Crystal record: Na2CeTe2F (Cmmm)

This crystal was modelled from Na2LaTe2F (Cmmm; itself a randomly generated crystal) by replacing La by Ce.

Method
Structure relaxed by PBE in the program GPAW. Also run on that structure: LDA (VASP). Relaxed separately: the machine-learned potential SevenNet-0.

Computing times, on virtual CPUs of a shared server
Method | k-points | One run
PBE (GPAW) | 6×6×8 | 3.1 min on 8 CPUs
LDA (VASP) | 6×6×8 | not given
SevenNet-0 | n/a | under 1 s on 1 CPU
One run is the wall time to compute the 6-atom cell from scratch, at fixed geometry with those k-points, plus any analysis of its bands, orbitals and charges, which differs between methods.

A machine-learned potential finds that this structure, once disturbed, distorts and gains at least 50 meV per atom. The density of states is a broadened average over interpolated bands, and can be 20% or more from the value at the Fermi level itself. Bulk Na2CeTe2F was computed with parallel spins. At its relaxed geometry under PBE, one antiparallel start ends within 15 meV per magnetic atom, so the true order is left open.

Properties
Property | Method and value
Formation energy (eV/atom) | PBE gives −1.610, SevenNet-0 gives −1.647
Spin moment per atom (μB) | PBE gives 0.17, LDA gives 0.17
Volume per atom (Å³) | PBE gives 31.94, SevenNet-0 gives 31.88
Bulk modulus (GPa) | SevenNet-0 gives 28
Density of states at E_F (states/eV per atom) | PBE gives 1.57, LDA gives 1.42

It has no band gap in PBE, and the states at the Fermi level are mainly Ce f. In VASP, PBE gives a density of states at E_F of 1.40 states/eV per atom.

Stability
At 0 K, SevenNet-0 finds it unstable, with imaginary vibration at the zone centre (down to 48i cm⁻¹).

Structure
The crystal is orthorhombic (Cmmm). Its primitive cell in POSCAR format:
Na2CeTe2F
1.0
4.2135 -4.8505 0
4.2135 4.8505 0
0 0 4.6888
F Na Te Ce
1 2 2 1
Direct
0.5 0.5 0.5
0.8041 0.1959 0.5
0.1959 0.8041 0.5
0.5 0 0
0 0.5 0
0.5 0.5 0